Relaxed surfaces of SrMo2O7 (P-1)

Miller indices refer to the conventional cell with roughly a = 5.3 Å, b = 5.5 Å, c = 19.8 Å, alpha = 90.0°, beta = 86.7°, gamma = 94.0°. A slab's termination, or an adsorbate's site, needn't be the most stable one. Unless it was free, the lattice is the bulk crystal's, which may come from another functional.

A (001) slab (16 Mo, 56 O and 8 Sr atoms), relaxed in r2SCAN with the first 54 atoms held:
80
Lattice="5.0427 5.505 0 -5.5892 5.505 0 0 0 34.4173" pbc="T T F"
O -4.671 6.07 9.484
O 0.645 6.07 9.484
O -1.882 4.656 9.583
O 3.434 4.656 9.583
Sr 2.224 2.596 10.477
Mo -0.59 5.374 10.545
Mo 4.726 5.374 10.545
Sr 1.951 8.101 10.477
O -1.06 1.19 11.476
O 0.197 4.085 11.485
O -1.333 6.695 11.476
O -0.076 9.59 11.485
O -2.469 4.05 12.518
O 2.847 4.05 12.518
O -3.999 6.659 12.509
O 1.316 6.659 12.509
Mo -3.213 5.37 13.449
Mo 2.103 5.37 13.449
Sr -0.438 2.643 13.517
Sr -0.711 8.148 13.517
O -1.921 6.088 14.411
O 3.395 6.088 14.411
O -4.448 4.674 14.51
O 0.868 4.674 14.51
O 0.899 2.032 15.566
O -1.862 3.303 15.63
O 0.626 7.537 15.566
O -2.135 8.808 15.63
Sr -0.549 5.317 16.502
Sr 4.767 5.317 16.502
Mo 2.245 2.477 16.63
Mo 1.972 7.982 16.63
O -2.596 6.519 17.144
O 2.72 6.519 17.144
O -3.321 3.763 17.935
O 1.995 3.763 17.935
O 0.472 1.56 18.122
O 0.199 7.065 18.122
O -1.345 5.178 19.259
O 3.971 5.178 19.259
Mo -0.316 1.253 19.668
O -1.647 2.371 19.661
Mo -0.59 6.758 19.668
O -1.92 7.876 19.661
Mo -3.082 4.07 19.947
Mo 2.234 4.07 19.947
O -4 5.53 19.963
O 1.316 5.53 19.963
O 1.019 2.867 20.271
O 0.745 8.372 20.271
O -0.227 0.969 21.617
O -2.272 4.138 21.581
O 3.043 4.138 21.581
O -0.5 6.474 21.617
O 0.387 1.398 6.54
O 0.114 6.905 6.539
O -1.264 3.809 6.566
O -1.536 9.316 6.567
Mo -0.44 2.592 7.522
Sr -3.243 5.345 7.531
Sr 2.074 5.346 7.532
Mo -0.713 8.097 7.522
O -1.72 1.773 8.474
O 0.824 3.416 8.487
O -1.995 7.278 8.471
O 0.55 8.92 8.489
Mo 0.405 1.112 23.244
O 1.481 2.524 23.233
O 1.362 5.406 23.335
Mo 0.019 6.506 23.278
O -3.971 5.379 23.383
O 1.222 8.037 23.391
Mo 3.035 3.932 23.732
O -1.328 8.168 23.712
O -1.08 2.62 23.774
Mo -2.455 3.729 23.762
O -1.227 5.473 23.99
O 4.081 5.456 24.004
O 2.39 3.817 25.275
O -2.797 3.925 25.388

A (001) slab (16 Mo, 56 O and 8 Sr atoms), relaxed in r2SCAN with the first 28 atoms held:
80
Lattice="5.0427 5.505 0 -5.5892 5.505 0 0 0 34.4173" pbc="T T F"
O -2.797 3.925 6.534
O 2.39 3.817 6.647
O -1.227 5.473 7.933
O 4.081 5.456 7.918
O -1.08 2.62 8.148
Mo -2.455 3.729 8.16
Mo 3.035 3.932 8.191
O -1.328 8.168 8.21
O -3.971 5.379 8.54
O 1.222 8.037 8.531
O 1.362 5.406 8.587
Mo 0.019 6.506 8.644
Mo 0.405 1.112 8.678
O 1.481 2.524 8.69
O -0.227 0.969 10.306
O -2.272 4.138 10.341
O 3.043 4.138 10.341
O -0.5 6.474 10.306
O 1.019 2.867 11.651
O 0.745 8.372 11.651
Mo -3.082 4.07 11.975
Mo 2.234 4.07 11.975
O -4 5.53 11.959
O 1.316 5.53 11.959
Mo -0.316 1.253 12.255
O -1.647 2.371 12.261
Mo -0.59 6.758 12.255
O -1.92 7.876 12.261
O -1.341 5.185 12.656
O 3.973 5.184 12.657
O 0.46 1.56 13.796
O 0.184 7.062 13.797
O -3.317 3.765 14.019
O 2.002 3.765 14.012
O -2.58 6.54 14.79
O 2.738 6.544 14.79
Mo 2.272 2.499 15.32
Mo 2 8.006 15.325
Sr -0.529 5.333 15.442
Sr 4.788 5.332 15.438
O -1.832 3.323 16.327
O -2.106 8.826 16.321
O 0.913 2.05 16.366
O 0.64 7.554 16.369
O -4.423 4.69 17.431
O 0.893 4.69 17.432
O -1.901 6.107 17.526
O 3.415 6.106 17.526
Sr -0.414 2.656 18.426
Sr -0.688 8.162 18.426
Mo -3.19 5.39 18.492
Mo 2.126 5.39 18.492
O -2.446 4.067 19.42
O 2.87 4.066 19.42
O -3.983 6.689 19.413
O 1.334 6.689 19.413
O -1.068 1.146 20.467
O 0.234 4.131 20.456
O -1.341 6.652 20.467
O -0.039 9.636 20.456
Sr 2.24 2.632 21.442
Mo -0.553 5.388 21.43
Mo 4.763 5.388 21.43
Sr 1.967 8.137 21.442
O -1.786 4.591 22.426
O 3.53 4.591 22.426
O -4.634 6.18 22.429
O 0.682 6.18 22.429
O -1.676 1.777 23.426
O 0.842 3.489 23.423
O -1.949 7.282 23.427
O 0.569 8.994 23.423
Mo -0.416 2.634 24.374
Sr -3.21 5.386 24.395
Sr 2.106 5.386 24.395
Mo -0.689 8.138 24.374
O 0.428 1.451 25.354
O -1.259 3.817 25.354
O 0.155 6.956 25.354
O -1.532 9.322 25.354

A (001) slab with H2O added as an adsorbate (2 H, 16 Mo, 57 O and 8 Sr atoms), relaxed in r2SCAN with the first 28 atoms held:
83
Lattice="5.0427 5.505 0 -5.5892 5.505 0 0 0 34.4173" pbc="T T F"
O -2.797 3.925 6.534
O 2.39 3.817 6.647
O -1.227 5.473 7.933
O 4.081 5.456 7.918
O -1.08 2.62 8.148
Mo -2.455 3.729 8.16
Mo 3.035 3.932 8.191
O -1.328 8.168 8.21
O -3.971 5.379 8.54
O 1.222 8.037 8.531
O 1.362 5.406 8.587
Mo 0.019 6.506 8.644
Mo 0.405 1.112 8.678
O 1.481 2.524 8.69
O -0.227 0.969 10.306
O -2.272 4.138 10.341
O 3.043 4.138 10.341
O -0.5 6.474 10.306
O 1.019 2.867 11.651
O 0.745 8.372 11.651
Mo -3.082 4.07 11.975
Mo 2.234 4.07 11.975
O -4 5.53 11.959
O 1.316 5.53 11.959
Mo -0.316 1.253 12.255
O -1.647 2.371 12.261
Mo -0.59 6.758 12.255
O -1.92 7.876 12.261
O -1.342 5.184 12.657
O 3.973 5.183 12.658
O 0.46 1.562 13.795
O 0.184 7.064 13.796
O -3.317 3.766 14.02
O 2.002 3.767 14.013
O -2.579 6.544 14.794
O 2.74 6.548 14.793
Mo 2.274 2.504 15.323
Mo 2.002 8.01 15.328
Sr -0.527 5.338 15.443
Sr 4.791 5.337 15.439
O -1.83 3.33 16.328
O -2.105 8.833 16.323
O 0.913 2.057 16.367
O 0.641 7.559 16.37
O -4.419 4.697 17.434
O 0.897 4.698 17.435
O -1.9 6.116 17.529
O 3.418 6.116 17.526
Sr -0.41 2.666 18.428
Sr -0.683 8.169 18.428
Mo -3.187 5.398 18.496
Mo 2.13 5.401 18.494
O -2.438 4.075 19.421
O 2.88 4.08 19.422
O -3.979 6.698 19.417
O 1.341 6.702 19.415
O -1.062 1.161 20.472
O 0.242 4.148 20.456
O -1.336 6.665 20.471
O -0.024 9.645 20.451
Sr 2.243 2.651 21.44
Mo -0.545 5.403 21.434
Mo 4.777 5.398 21.425
Sr 1.984 8.144 21.446
O -1.784 4.612 22.431
O 3.551 4.604 22.427
O -4.624 6.192 22.427
O 0.683 6.202 22.433
O 0.813 3.523 23.395
O -1.972 7.324 23.436
O 0.598 8.989 23.425
O -1.646 1.803 23.463
Mo -0.402 2.679 24.395
Sr -3.213 5.405 24.379
Sr 2.126 5.386 24.438
Mo -0.68 8.153 24.371
O 0.485 1.532 25.383
O -1.267 3.857 25.392
O 0.119 6.95 25.357
O -1.47 9.354 25.369
H 0.266 4.366 26.581
O 1.236 4.391 26.624
H 1.508 3.521 26.933

A (001) slab with H2O added as an adsorbate (2 H, 16 Mo, 57 O and 8 Sr atoms), relaxed in r2SCAN with the first 24 atoms held:
83
Lattice="5.0427 5.505 0 -5.5892 5.505 0 0 0 34.4173" pbc="T T F"
O 0.387 1.398 6.535
O 0.114 6.905 6.534
O -1.264 3.809 6.561
O -1.536 9.316 6.562
Mo -0.44 2.592 7.517
Sr -3.243 5.345 7.526
Sr 2.074 5.346 7.527
Mo -0.713 8.097 7.517
O -1.72 1.773 8.469
O 0.824 3.416 8.482
O -1.995 7.278 8.466
O 0.55 8.92 8.484
O -4.671 6.07 9.479
O 0.645 6.07 9.479
O -1.882 4.656 9.578
O 3.434 4.656 9.578
Sr 2.224 2.596 10.472
Mo -0.59 5.374 10.54
Mo 4.726 5.374 10.54
Sr 1.951 8.101 10.472
O -1.06 1.19 11.471
O 0.197 4.085 11.479
O -1.333 6.695 11.471
O -0.076 9.59 11.479
O -2.457 4.055 12.498
O 2.852 4.051 12.505
O -4.004 6.666 12.493
O 1.308 6.667 12.493
Mo -3.219 5.369 13.42
Mo 2.093 5.371 13.423
Sr -0.437 2.638 13.531
Sr -0.714 8.137 13.532
O -1.944 6.09 14.403
O 3.372 6.096 14.397
O -4.465 4.668 14.462
O 0.849 4.68 14.473
O 0.86 2.051 15.633
O -1.883 3.303 15.655
O 0.575 7.558 15.653
O -2.16 8.812 15.661
Sr -0.576 5.295 16.448
Sr 4.745 5.289 16.415
Mo 2.242 2.46 16.681
Mo 1.978 7.956 16.676
O -2.603 6.485 17.183
O 2.717 6.47 17.168
O -3.348 3.598 18.047
O 1.94 3.614 18.046
O 0.386 1.346 18.161
O 0.134 6.83 18.214
O -1.502 5.096 19.528
O 3.796 5.091 19.504
Mo -0.341 1.124 19.716
O -1.613 2.313 19.798
Mo -0.613 6.64 19.767
O -1.888 7.829 19.79
O -4.181 5.278 20.113
Mo -3.126 3.9 20.202
Mo 2.189 3.893 20.217
O 1.134 5.272 20.191
O 1.037 2.562 20.382
O 0.766 8.075 20.414
O -0.334 0.822 21.772
O -2.504 3.984 21.844
O -0.718 6.386 21.848
O 2.81 3.932 21.871
Mo 0.146 0.928 23.431
O 1.002 7.871 23.4
O 1.248 2.341 23.537
O 1.047 5.168 23.54
Mo -0.29 6.277 23.536
O -4.265 5.171 23.654
O -1.344 2.393 23.972
Mo -2.75 3.475 23.991
Mo 2.742 3.732 24.049
O -1.58 5.192 24.122
O -1.612 7.982 24.053
O 3.781 5.266 24.159
O -3.188 3.494 25.632
O 2.125 3.757 25.619
O 0.23 6.637 25.732
H 0.71 7.471 25.897
H 0.792 5.921 26.064

A (001) slab with H2O added as an adsorbate (2 H, 16 Mo, 57 O and 8 Sr atoms), relaxed in r2SCAN with the first 24 atoms held:
83
Lattice="5.0427 5.505 0 -5.5892 5.505 0 0 0 34.4173" pbc="T T F"
O 0.387 1.398 6.535
O 0.114 6.905 6.534
O -1.264 3.809 6.561
O -1.536 9.316 6.562
Mo -0.44 2.592 7.517
Sr -3.243 5.345 7.526
Sr 2.074 5.346 7.527
Mo -0.713 8.097 7.517
O -1.72 1.773 8.469
O 0.824 3.416 8.482
O -1.995 7.278 8.466
O 0.55 8.92 8.484
O -4.671 6.07 9.479
O 0.645 6.07 9.479
O -1.882 4.656 9.578
O 3.434 4.656 9.578
Sr 2.224 2.596 10.472
Mo -0.59 5.374 10.54
Mo 4.726 5.374 10.54
Sr 1.951 8.101 10.472
O -1.06 1.19 11.471
O 0.197 4.085 11.479
O -1.333 6.695 11.471
O -0.076 9.59 11.479
O -2.465 4.053 12.506
O 2.859 4.054 12.499
O -4.008 6.666 12.495
O 1.315 6.665 12.496
Mo -3.222 5.371 13.426
Mo 2.099 5.368 13.424
Sr -0.442 2.63 13.53
Sr -0.71 8.145 13.529
O -1.942 6.099 14.397
O 3.377 6.085 14.405
O -4.465 4.681 14.479
O 0.854 4.663 14.465
O 0.852 2.047 15.646
O -1.889 3.315 15.643
O 0.594 7.545 15.615
O -2.163 8.813 15.655
Sr -0.575 5.29 16.414
Sr 4.748 5.292 16.465
Mo 2.244 2.459 16.675
Mo 1.97 7.971 16.666
O -2.588 6.492 17.17
O 2.736 6.507 17.179
O -3.373 3.63 18.022
O 1.961 3.632 18.033
O 0.145 6.861 18.138
O 0.437 1.353 18.209
O -1.496 5.105 19.464
O 3.832 5.105 19.469
Mo -0.605 6.65 19.686
O -1.874 7.842 19.744
Mo -0.332 1.14 19.754
O -1.605 2.333 19.778
O 1.156 5.308 20.104
Mo -3.106 3.905 20.201
Mo 2.202 3.924 20.159
O -4.152 5.289 20.161
O 1.054 2.608 20.389
O 0.775 8.085 20.372
O -0.659 6.35 21.731
O -0.375 0.884 21.802
O -2.473 3.958 21.849
O 2.864 4.009 21.804
O 1.325 2.394 23.293
Mo 0.261 0.993 23.442
Mo -0.191 6.344 23.396
O -4.162 5.205 23.524
O 1.142 5.228 23.492
O 1.022 7.872 23.651
Mo 2.837 3.781 23.925
O -1.533 8.018 23.855
O -1.289 2.515 24.004
Mo -2.682 3.583 24.018
O -1.45 5.338 24.133
O 3.844 5.265 24.152
O 2.141 3.558 25.469
O -3.018 3.86 25.644
O 0.634 1.274 25.658
H 1.154 2.101 25.782
H -4.428 6.062 26.032

A (001) slab with H2O added as an adsorbate (2 H, 16 Mo, 57 O and 8 Sr atoms), relaxed in r2SCAN with the first 24 atoms held:
83
Lattice="5.0427 5.505 0 -5.5892 5.505 0 0 0 34.4173" pbc="T T F"
O 0.387 1.398 6.535
O 0.114 6.905 6.534
O -1.264 3.809 6.561
O -1.536 9.316 6.562
Mo -0.44 2.592 7.517
Sr -3.243 5.345 7.526
Sr 2.074 5.346 7.527
Mo -0.713 8.097 7.517
O -1.72 1.773 8.469
O 0.824 3.416 8.482
O -1.995 7.278 8.466
O 0.55 8.92 8.484
O -4.671 6.07 9.479
O 0.645 6.07 9.479
O -1.882 4.656 9.578
O 3.434 4.656 9.578
Sr 2.224 2.596 10.472
Mo -0.59 5.374 10.54
Mo 4.726 5.374 10.54
Sr 1.951 8.101 10.472
O -1.06 1.19 11.471
O 0.197 4.085 11.479
O -1.333 6.695 11.471
O -0.076 9.59 11.479
O -2.465 4.052 12.506
O 2.859 4.054 12.498
O -4.009 6.666 12.493
O 1.314 6.666 12.494
Mo -3.223 5.371 13.424
Mo 2.098 5.369 13.422
Sr -0.441 2.63 13.532
Sr -0.712 8.146 13.53
O -1.946 6.102 14.396
O 3.374 6.086 14.405
O -4.468 4.683 14.476
O 0.853 4.665 14.461
O -1.892 3.316 15.64
O 0.587 7.546 15.62
O 0.844 2.058 15.663
O -2.164 8.811 15.667
Sr -0.577 5.29 16.407
Sr 4.746 5.293 16.459
Mo 2.245 2.454 16.688
Mo 1.968 7.972 16.665
O -2.598 6.475 17.169
O 2.728 6.504 17.18
O -3.389 3.625 18.018
O 1.966 3.609 18.061
O 0.431 1.325 18.223
O 0.128 6.838 18.152
O -1.519 5.108 19.5
O 3.809 5.099 19.509
Mo -0.602 6.642 19.709
Mo -0.34 1.129 19.767
O -1.6 2.334 19.763
O -1.869 7.838 19.775
O 1.137 5.271 20.127
Mo -3.116 3.9 20.214
Mo 2.196 3.899 20.188
O -4.196 5.262 20.202
O 1.058 2.571 20.41
O 0.785 8.052 20.377
O -0.482 0.952 21.842
O -2.48 3.943 21.845
O 2.842 3.979 21.842
O -0.635 6.348 21.773
O 1.264 2.402 23.331
Mo -0.192 6.334 23.443
Mo -0.134 1.337 23.519
O 1.148 5.232 23.548
O -4.205 5.181 23.576
O 0.957 7.902 23.703
O -1.371 2.496 23.945
O -1.576 7.954 23.913
Mo 2.829 3.746 23.956
Mo -3.072 3.929 24.034
O -1.469 5.297 24.148
O 3.857 5.218 24.175
O 2.13 3.543 25.5
O 0.522 1.296 25.686
O -3.171 3.965 25.714
H 1.128 2.056 25.835
H -4.596 6 25.953

A (001) slab (16 Mo, 56 O and 8 Sr atoms), relaxed in r2SCAN with the first 24 atoms held:
80
Lattice="5.0427 5.505 0 -5.5892 5.505 0 0 0 34.4173" pbc="T T F"
O 0.387 1.398 6.535
O 0.114 6.905 6.534
O -1.264 3.809 6.561
O -1.536 9.316 6.562
Mo -0.44 2.592 7.517
Sr -3.243 5.345 7.526
Sr 2.074 5.346 7.527
Mo -0.713 8.097 7.517
O -1.72 1.773 8.469
O 0.824 3.416 8.482
O -1.995 7.278 8.466
O 0.55 8.92 8.484
O -4.671 6.07 9.479
O 0.645 6.07 9.479
O -1.882 4.656 9.578
O 3.434 4.656 9.578
Sr 2.224 2.596 10.472
Mo -0.59 5.374 10.54
Mo 4.726 5.374 10.54
Sr 1.951 8.101 10.472
O -1.06 1.19 11.471
O 0.197 4.085 11.479
O -1.333 6.695 11.471
O -0.076 9.59 11.479
O -2.46 4.053 12.501
O 2.859 4.053 12.498
O -4.01 6.667 12.49
O 1.31 6.668 12.491
Mo -3.224 5.37 13.417
Mo 2.095 5.369 13.416
Sr -0.441 2.632 13.536
Sr -0.712 8.14 13.535
O -1.951 6.1 14.395
O 3.368 6.092 14.4
O -4.47 4.676 14.463
O 0.849 4.67 14.457
O 0.842 2.062 15.669
O -1.898 3.315 15.653
O 0.569 7.552 15.656
O -2.165 8.809 15.672
Sr -0.581 5.291 16.406
Sr 4.738 5.289 16.426
Mo -3.343 7.955 16.697
Mo 1.968 7.965 16.683
O -2.603 6.467 17.182
O 2.722 6.489 17.187
O -3.392 3.591 18.05
O 1.965 3.577 18.082
O 0.391 1.292 18.206
O 0.113 6.766 18.207
O -1.553 5.087 19.596
O 3.772 5.094 19.579
Mo -0.348 1.12 19.761
O -1.596 2.338 19.797
Mo -0.6 6.605 19.772
O -1.852 7.82 19.824
O -4.242 5.217 20.215
O 1.11 5.204 20.202
Mo -3.135 3.875 20.276
Mo 2.197 3.852 20.26
O 1.066 2.494 20.422
O 0.794 7.998 20.416
O -0.486 0.937 21.858
O -2.566 3.931 21.926
O 2.796 3.896 21.914
O -0.639 6.341 21.861
Mo -0.207 1.205 23.541
Mo -0.219 6.304 23.535
O 1.226 2.291 23.601
O 1.103 5.18 23.655
O 0.903 7.872 23.76
O -4.274 5.16 23.851
O -1.419 2.372 24.008
Mo 2.749 3.653 24.121
O -1.634 7.879 24.097
Mo -3.086 3.894 24.163
O -1.52 5.217 24.186
O 3.828 5.172 24.202
O 2.186 3.637 25.697
O -3.089 3.761 25.825

A (001) slab with NH3 added as an adsorbate (3 H, 16 Mo, 1 N, 56 O and 8 Sr atoms), relaxed in r2SCAN with the first 28 atoms held:
84
Lattice="5.0427 5.505 0 -5.5892 5.505 0 0 0 34.4173" pbc="T T F"
O -2.797 3.925 6.534
O 2.39 3.817 6.647
O -1.227 5.473 7.933
O 4.081 5.456 7.918
O -1.08 2.62 8.148
Mo -2.455 3.729 8.16
Mo 3.035 3.932 8.191
O -1.328 8.168 8.21
O -3.971 5.379 8.54
O 1.222 8.037 8.531
O 1.362 5.406 8.587
Mo 0.019 6.506 8.644
Mo 0.405 1.112 8.678
O 1.481 2.524 8.69
O -0.227 0.969 10.306
O -2.272 4.138 10.341
O 3.043 4.138 10.341
O -0.5 6.474 10.306
O 1.019 2.867 11.651
O 0.745 8.372 11.651
Mo -3.082 4.07 11.975
Mo 2.234 4.07 11.975
O -4 5.53 11.959
O 1.316 5.53 11.959
Mo -0.316 1.253 12.255
O -1.647 2.371 12.261
Mo -0.59 6.758 12.255
O -1.92 7.876 12.261
O -1.342 5.185 12.656
O 3.972 5.184 12.658
O 0.459 1.56 13.796
O 0.183 7.062 13.797
O -3.317 3.765 14.019
O 2.002 3.765 14.013
O -2.579 6.542 14.792
O 2.738 6.546 14.793
Mo 2.273 2.501 15.322
Mo 2.001 8.009 15.327
Sr -0.526 5.336 15.444
Sr 4.788 5.334 15.44
O -1.831 3.327 16.329
O -2.106 8.829 16.323
O 0.913 2.052 16.367
O 0.64 7.558 16.37
O -4.421 4.695 17.435
O 0.897 4.693 17.436
O -1.9 6.112 17.528
O 3.417 6.11 17.528
Sr -0.411 2.66 18.428
Sr -0.687 8.164 18.428
Mo -3.188 5.394 18.495
Mo 2.129 5.393 18.497
O -2.44 4.071 19.421
O 2.874 4.069 19.425
O -3.98 6.692 19.419
O 1.333 6.691 19.416
O -1.073 1.147 20.458
O 0.24 4.125 20.465
O -1.337 6.652 20.471
O -0.033 9.64 20.456
Mo -0.545 5.389 21.434
Mo 4.763 5.395 21.423
Sr 1.961 8.15 21.44
Sr 2.247 2.631 21.45
O -1.762 4.584 22.439
O 3.538 4.592 22.425
O -4.641 6.188 22.425
O 0.704 6.166 22.428
O -1.696 1.804 23.399
O -1.89 7.263 23.398
O 0.565 8.994 23.448
O 0.879 3.449 23.494
Mo -0.448 2.63 24.388
Sr -3.212 5.415 24.431
Sr 2.15 5.374 24.376
Mo -0.656 8.094 24.389
O 0.29 1.398 25.386
O -1.276 3.812 25.38
O 0.224 6.914 25.354
O -1.535 9.227 25.409
N -2.467 6.454 26.801
H -2.358 7.464 26.8
H -1.56 6.065 27.033
H -3.11 6.229 27.551

A (001) slab with NH3 added as an adsorbate (3 H, 16 Mo, 1 N, 56 O and 8 Sr atoms), relaxed in r2SCAN with the first 28 atoms held:
84
Lattice="5.0427 5.505 0 -5.5892 5.505 0 0 0 34.4173" pbc="T T F"
O -2.797 3.925 6.534
O 2.39 3.817 6.647
O -1.227 5.473 7.933
O 4.081 5.456 7.918
O -1.08 2.62 8.148
Mo -2.455 3.729 8.16
Mo 3.035 3.932 8.191
O -1.328 8.168 8.21
O -3.971 5.379 8.54
O 1.222 8.037 8.531
O 1.362 5.406 8.587
Mo 0.019 6.506 8.644
Mo 0.405 1.112 8.678
O 1.481 2.524 8.69
O -0.227 0.969 10.306
O -2.272 4.138 10.341
O 3.043 4.138 10.341
O -0.5 6.474 10.306
O 1.019 2.867 11.651
O 0.745 8.372 11.651
Mo -3.082 4.07 11.975
Mo 2.234 4.07 11.975
O -4 5.53 11.959
O 1.316 5.53 11.959
Mo -0.316 1.253 12.255
O -1.647 2.371 12.261
Mo -0.59 6.758 12.255
O -1.92 7.876 12.261
O -1.341 5.184 12.656
O 3.973 5.183 12.657
O 0.46 1.562 13.795
O 0.184 7.063 13.796
O -3.316 3.763 14.019
O 2.002 3.764 14.012
O -2.578 6.538 14.787
O 2.74 6.541 14.788
Mo 2.274 2.496 15.319
Mo 2.003 8.003 15.324
Sr -0.53 5.331 15.439
Sr 4.789 5.33 15.435
O -1.828 3.32 16.323
O -2.102 8.824 16.317
O 0.918 2.045 16.367
O 0.645 7.548 16.37
O -4.423 4.688 17.43
O 0.893 4.687 17.429
O -1.905 6.108 17.521
O 3.413 6.106 17.521
Sr -0.413 2.653 18.424
Sr -0.686 8.159 18.423
Mo -3.191 5.39 18.49
Mo 2.126 5.388 18.489
O -2.442 4.066 19.416
O 2.874 4.064 19.414
O -3.985 6.687 19.412
O 1.334 6.685 19.412
O -1.065 1.141 20.465
O 0.242 4.13 20.453
O -1.347 6.65 20.457
O -0.033 9.63 20.454
Sr 2.241 2.637 21.439
Mo -0.552 5.39 21.421
Mo 4.771 5.384 21.428
Sr 1.979 8.129 21.438
O -1.779 4.586 22.42
O 3.552 4.582 22.431
O -4.618 6.168 22.425
O 0.673 6.186 22.422
O -1.631 1.765 23.406
O 0.841 3.487 23.439
O -1.96 7.292 23.414
O 0.607 8.956 23.446
Mo -0.4 2.617 24.383
Sr -3.189 5.373 24.368
Sr 2.114 5.4 24.431
Mo -0.683 8.113 24.372
O 0.466 1.443 25.376
O -1.274 3.772 25.375
O 0.099 6.9 25.361
O -1.49 9.292 25.381
H 3.925 6.371 26.779
N 2.945 6.117 26.884
H 2.476 6.877 27.36
H 2.926 5.309 27.495

A (001) slab with NH3 added as an adsorbate (3 H, 16 Mo, 1 N, 56 O and 8 Sr atoms), relaxed in r2SCAN with the first 24 atoms held:
84
Lattice="5.0427 5.505 0 -5.5892 5.505 0 0 0 34.4173" pbc="T T F"
O 0.387 1.398 6.535
O 0.114 6.905 6.534
O -1.264 3.809 6.561
O -1.536 9.316 6.562
Mo -0.44 2.592 7.517
Sr -3.243 5.345 7.526
Sr 2.074 5.346 7.527
Mo -0.713 8.097 7.517
O -1.72 1.773 8.469
O 0.824 3.416 8.482
O -1.995 7.278 8.466
O 0.55 8.92 8.484
O -4.671 6.07 9.479
O 0.645 6.07 9.479
O -1.882 4.656 9.578
O 3.434 4.656 9.578
Sr 2.224 2.596 10.472
Mo -0.59 5.374 10.54
Mo 4.726 5.374 10.54
Sr 1.951 8.101 10.472
O -1.06 1.19 11.471
O 0.197 4.085 11.479
O -1.333 6.695 11.471
O -0.076 9.59 11.479
O -2.466 4.052 12.507
O 2.859 4.054 12.499
O -4.008 6.665 12.494
O 1.315 6.666 12.495
Mo -3.223 5.372 13.427
Mo 2.099 5.369 13.424
Sr -0.442 2.631 13.529
Sr -0.712 8.148 13.528
O -1.943 6.101 14.397
O 3.377 6.086 14.406
O -4.466 4.684 14.481
O 0.854 4.665 14.465
O 0.849 2.054 15.649
O -1.89 3.314 15.642
O 0.593 7.548 15.612
O -2.163 8.813 15.66
Sr -0.577 5.289 16.412
Sr 4.75 5.294 16.47
Mo 2.242 2.46 16.678
Mo 1.968 7.97 16.663
O -2.598 6.486 17.167
O 2.729 6.503 17.173
O -3.376 3.629 18.02
O 1.958 3.636 18.036
O 0.142 6.868 18.133
O 0.432 1.363 18.213
O -1.49 5.1 19.454
O 3.833 5.101 19.456
Mo -0.61 6.649 19.679
O -1.886 7.833 19.736
Mo -0.344 1.14 19.755
O -1.622 2.326 19.771
O 1.159 5.322 20.11
Mo -3.112 3.906 20.19
Mo 2.195 3.93 20.153
O -4.148 5.297 20.151
O 1.042 2.622 20.385
O 0.762 8.094 20.37
O -0.681 6.355 21.728
O -0.372 0.89 21.786
O -2.471 3.961 21.836
O 2.873 3.996 21.794
O 1.374 2.377 23.308
Mo 0.3 0.982 23.428
Mo -0.193 6.34 23.387
O -4.131 5.192 23.526
O 1.143 5.229 23.467
O 1.039 7.864 23.627
Mo 2.856 3.778 23.912
O -1.51 8.011 23.89
O -1.271 2.513 23.959
Mo -2.669 3.572 23.998
O -1.441 5.328 24.137
O 3.859 5.269 24.106
O 2.167 3.643 25.463
O -2.986 3.806 25.64
N 0.492 1.229 25.691
H 0.998 2.093 25.894
H -0.424 1.27 26.123
H -4.585 5.952 26.088

A (001) slab with NH3 added as an adsorbate (3 H, 16 Mo, 1 N, 56 O and 8 Sr atoms), relaxed in r2SCAN with the first 24 atoms held:
84
Lattice="5.0427 5.505 0 -5.5892 5.505 0 0 0 34.4173" pbc="T T F"
O 0.387 1.398 6.535
O 0.114 6.905 6.534
O -1.264 3.809 6.561
O -1.536 9.316 6.562
Mo -0.44 2.592 7.517
Sr -3.243 5.345 7.526
Sr 2.074 5.346 7.527
Mo -0.713 8.097 7.517
O -1.72 1.773 8.469
O 0.824 3.416 8.482
O -1.995 7.278 8.466
O 0.55 8.92 8.484
O -4.671 6.07 9.479
O 0.645 6.07 9.479
O -1.882 4.656 9.578
O 3.434 4.656 9.578
Sr 2.224 2.596 10.472
Mo -0.59 5.374 10.54
Mo 4.726 5.374 10.54
Sr 1.951 8.101 10.472
O -1.06 1.19 11.471
O 0.197 4.085 11.479
O -1.333 6.695 11.471
O -0.076 9.59 11.479
O -2.457 4.055 12.499
O 2.851 4.051 12.506
O -4.003 6.666 12.494
O 1.309 6.666 12.494
Mo -3.217 5.37 13.422
Mo 2.094 5.371 13.425
Sr -0.438 2.641 13.53
Sr -0.713 8.137 13.532
O -1.942 6.09 14.404
O 3.374 6.097 14.397
O -4.463 4.668 14.463
O 0.851 4.681 14.477
O 0.863 2.044 15.622
O -1.884 3.306 15.656
O 0.576 7.561 15.652
O -2.162 8.816 15.652
Sr 4.743 5.289 16.414
Sr -0.572 5.297 16.454
Mo 2.24 2.464 16.672
Mo 1.976 7.962 16.678
O -2.597 6.496 17.182
O 2.72 6.479 17.169
O -3.345 3.614 18.044
O 1.935 3.624 18.031
O 0.393 1.355 18.15
O 0.144 6.845 18.211
O -1.495 5.102 19.514
O 3.808 5.094 19.486
Mo -0.34 1.131 19.704
O -1.614 2.317 19.785
Mo -0.617 6.65 19.76
O -1.894 7.837 19.773
O -4.168 5.298 20.112
Mo -3.121 3.913 20.192
Mo 2.191 3.899 20.202
O 1.148 5.284 20.17
O 1.033 2.575 20.373
O 0.764 8.1 20.399
O -0.346 0.824 21.759
O -2.493 3.98 21.84
O -0.679 6.406 21.817
O 2.815 3.94 21.856
Mo 0.153 0.925 23.411
O 1.022 7.855 23.419
O 1.252 2.336 23.511
O 1.077 5.152 23.544
Mo -0.256 6.263 23.519
O -4.259 5.167 23.622
O -1.328 2.386 23.979
Mo -2.728 3.476 23.969
Mo 2.756 3.729 24.028
O -1.607 7.975 24
O -1.564 5.191 24.081
O 3.795 5.258 24.163
O -3.14 3.582 25.612
O 2.156 3.699 25.609
N 0.118 6.628 25.761
H 0.64 7.486 25.942
H 0.645 5.847 26.143
H -0.767 6.685 26.252
